Relaxed structures: Fm-3m Cu(100) on R-3m KHoS2(10-11)

9 cells of Cu(100) on 2 of KHoS2(10-11), with [011] along [01-1-1]; the film is strained by +4.4% and −1.6% in the plane and −1.5% along its normal. The learned potential PET-MAD placed the film on the substrate, for up to three pairs of terminations. DFT then relaxed up to 6 Å on each side of the interface, with the rest of the substrate held and the rest of the film rigid, and the same atoms of each slab alone.

The interface (63 Cu, 12 Ho, 12 K and 24 S atoms), relaxed in r2SCAN+rVV10:
111
Lattice="-1.9998 7.3631 0 -7.9991 0 0 0 0 46.08" pbc="T T F"
K -6.024 4.327 6.903
S -7.968 6.513 7.742
S -4.03 6.447 7.789
Ho -8.014 0.431 8.823
Ho -3.986 0.502 8.868
S -6.018 2.298 9.546
S -1.981 2.238 9.607
K -8.039 4.574 10.306
K -3.959 4.557 10.328
S -6.01 6.883 11.32
S -1.989 6.884 11.31
Ho -1.996 1.238 12.15
Ho -6.001 1.256 12.143
S -7.999 2.875 13.076
S -4 2.875 13.076
K -5.999 5.191 13.878
K -2 5.191 13.878
S -5.999 0.143 14.679
S -2 0.143 14.679
Ho -7.999 1.781 15.588
Ho -4 1.781 15.588
S -5.999 3.418 16.497
S -2 3.418 16.497
K -7.999 5.734 17.299
K -4 5.734 17.299
S -7.999 0.686 18.1
S -4 0.686 18.1
Ho -5.999 2.324 19.009
Ho -2 2.324 19.009
S -7.999 3.962 19.918
S -4 3.962 19.918
K -5.999 6.277 20.72
K -2 6.277 20.72
S -5.999 1.229 21.521
S -2 1.229 21.521
Ho -4.013 2.888 22.405
Ho -7.987 2.854 22.452
S -1.99 4.444 23.382
S -6.014 4.494 23.466
K -8.118 6.766 24.121
K -3.876 6.757 24.122
S -4.019 1.775 24.81
S -7.995 1.677 24.928
Ho -1.981 3.24 25.855
Ho -6.035 3.21 25.97
K -5.977 6.925 26.506
S -3.946 4.811 26.763
S -8.065 4.886 26.778
Cu -3.652 3.403 28.634
Cu -1.161 4.218 28.731
Cu -2.879 1.061 28.833
Cu -0.485 1.785 28.752
Cu -6.75 5.022 28.801
Cu -4.177 5.938 28.77
Cu -9.761 6.765 28.832
Cu -6.074 2.558 28.85
Cu -5.387 0.243 28.95
Cu -1.369 0.162 30.522
Cu -4.443 1.856 30.541
Cu -2.037 2.678 30.479
Cu -5.144 4.261 30.496
Cu -2.679 5.073 30.508
Cu -5.779 6.696 30.488
Cu -6.977 1.003 30.577
Cu -7.611 3.435 30.555
Cu -8.258 5.898 30.553
Cu -5.348 0.184 32.264
Cu -2.914 0.997 32.275
Cu -0.513 1.818 32.288
Cu -6.032 2.627 32.289
Cu -3.588 3.457 32.278
Cu -9.146 4.275 32.295
Cu -6.692 5.087 32.281
Cu -4.253 5.898 32.276
Cu -9.819 6.721 32.302
Cu -1.368 0.179 34.032
Cu -6.923 0.997 34.032
Cu -4.479 1.815 34.032
Cu -2.034 2.633 34.032
Cu -7.589 3.451 34.032
Cu -5.145 4.269 34.032
Cu -2.701 5.088 34.032
Cu -8.256 5.906 34.032
Cu -5.812 6.724 34.032
Cu -5.367 0.181 35.758
Cu -2.923 0.999 35.758
Cu -8.478 1.817 35.758
Cu -6.034 2.636 35.758
Cu -3.59 3.454 35.758
Cu -9.145 4.272 35.758
Cu -6.7 5.09 35.758
Cu -4.256 5.908 35.758
Cu -9.811 6.726 35.758
Cu -1.37 0.178 37.512
Cu -6.925 0.996 37.512
Cu -4.481 1.814 37.512
Cu -2.037 2.632 37.512
Cu -7.592 3.451 37.512
Cu -5.147 4.269 37.512
Cu -2.703 5.087 37.512
Cu -8.258 5.905 37.512
Cu -5.814 6.723 37.512
Cu -5.37 0.179 39.203
Cu -2.926 0.997 39.203
Cu -8.481 1.815 39.203
Cu -6.037 2.633 39.203
Cu -3.593 3.451 39.203
Cu -9.148 4.269 39.203
Cu -6.704 5.087 39.203
Cu -4.259 5.905 39.203
Cu -9.814 6.724 39.203

The slab of R-3m KHoS2(10-11) alone (12 Ho, 12 K and 24 S atoms), relaxed in r2SCAN+rVV10:
48
Lattice="-1.9998 7.3631 0 -7.9991 0 0 0 0 34.56" pbc="T T F"
K -6.024 4.327 6.877
S -7.968 6.513 7.715
S -4.03 6.447 7.763
Ho -8.014 0.431 8.796
Ho -3.986 0.502 8.842
S -6.018 2.298 9.52
S -1.981 2.238 9.581
K -8.039 4.574 10.28
K -3.959 4.557 10.302
S -6.01 6.883 11.294
S -1.989 6.884 11.284
Ho -1.996 1.238 12.124
Ho -6.001 1.256 12.116
S -7.999 2.875 13.05
S -4 2.875 13.05
K -5.999 5.191 13.852
K -2 5.191 13.852
S -5.999 0.143 14.653
S -2 0.143 14.653
Ho -7.999 1.781 15.562
Ho -4 1.781 15.562
S -5.999 3.418 16.471
S -2 3.418 16.471
K -7.999 5.734 17.273
K -4 5.734 17.273
S -7.999 0.686 18.074
S -4 0.686 18.074
Ho -5.999 2.324 18.983
Ho -2 2.324 18.983
S -7.999 3.962 19.892
S -4 3.962 19.892
K -5.999 6.277 20.693
K -2 6.277 20.693
S -5.999 1.229 21.495
S -2 1.229 21.495
Ho -3.997 2.842 22.403
Ho -8.001 2.858 22.401
S -5.987 4.562 23.232
S -2.011 4.562 23.242
K -8.043 6.906 24.236
K -3.955 6.893 24.253
S -8.017 1.873 24.937
S -3.984 1.81 25.004
Ho -6.013 3.598 25.659
Ho -1.985 3.657 25.698
S -7.968 4.988 26.749
S -4.029 4.938 26.778
K -5.979 7.112 27.658

The strained slab of Fm-3m Cu(100) alone (63 Cu atoms), relaxed in r2SCAN+rVV10:
63
Lattice="-1.9998 7.3631 0 -7.9991 0 0 0 0 24" pbc="T T F"
Cu -5.368 0.176 6.772
Cu -2.924 0.994 6.772
Cu -8.48 1.813 6.772
Cu -6.035 2.631 6.772
Cu -3.589 3.449 6.772
Cu -9.146 4.267 6.772
Cu -6.702 5.085 6.772
Cu -4.257 5.902 6.772
Cu -9.813 6.721 6.772
Cu -1.369 0.176 8.469
Cu -6.924 0.995 8.468
Cu -4.479 1.812 8.469
Cu -2.035 2.63 8.47
Cu -7.59 3.449 8.469
Cu -5.146 4.266 8.468
Cu -2.702 5.085 8.469
Cu -8.257 5.903 8.469
Cu -5.813 6.721 8.469
Cu -5.368 0.176 10.238
Cu -2.924 0.994 10.239
Cu -8.479 1.812 10.239
Cu -6.035 2.63 10.238
Cu -3.591 3.449 10.239
Cu -9.145 4.267 10.239
Cu -6.701 5.085 10.238
Cu -4.257 5.903 10.239
Cu -9.812 6.721 10.239
Cu -1.369 0.176 12
Cu -6.923 0.994 12
Cu -4.479 1.812 12
Cu -2.035 2.63 12
Cu -7.59 3.449 12
Cu -5.146 4.267 12
Cu -2.702 5.085 12
Cu -8.257 5.903 12
Cu -5.812 6.721 12
Cu -5.368 0.178 13.726
Cu -2.924 0.997 13.726
Cu -8.479 1.815 13.726
Cu -6.035 2.633 13.726
Cu -3.591 3.451 13.726
Cu -9.145 4.269 13.726
Cu -6.701 5.087 13.726
Cu -4.257 5.905 13.726
Cu -9.812 6.723 13.726
Cu -1.371 0.175 15.48
Cu -6.926 0.993 15.48
Cu -4.482 1.812 15.48
Cu -2.037 2.63 15.48
Cu -7.592 3.448 15.48
Cu -5.148 4.266 15.48
Cu -2.704 5.084 15.48
Cu -8.259 5.902 15.48
Cu -5.815 6.72 15.48
Cu -5.371 0.176 17.171
Cu -2.927 0.994 17.171
Cu -8.482 1.812 17.171
Cu -6.038 2.63 17.171
Cu -3.593 3.448 17.171
Cu -9.148 4.267 17.171
Cu -6.704 5.085 17.171
Cu -4.26 5.903 17.171
Cu -9.815 6.721 17.171
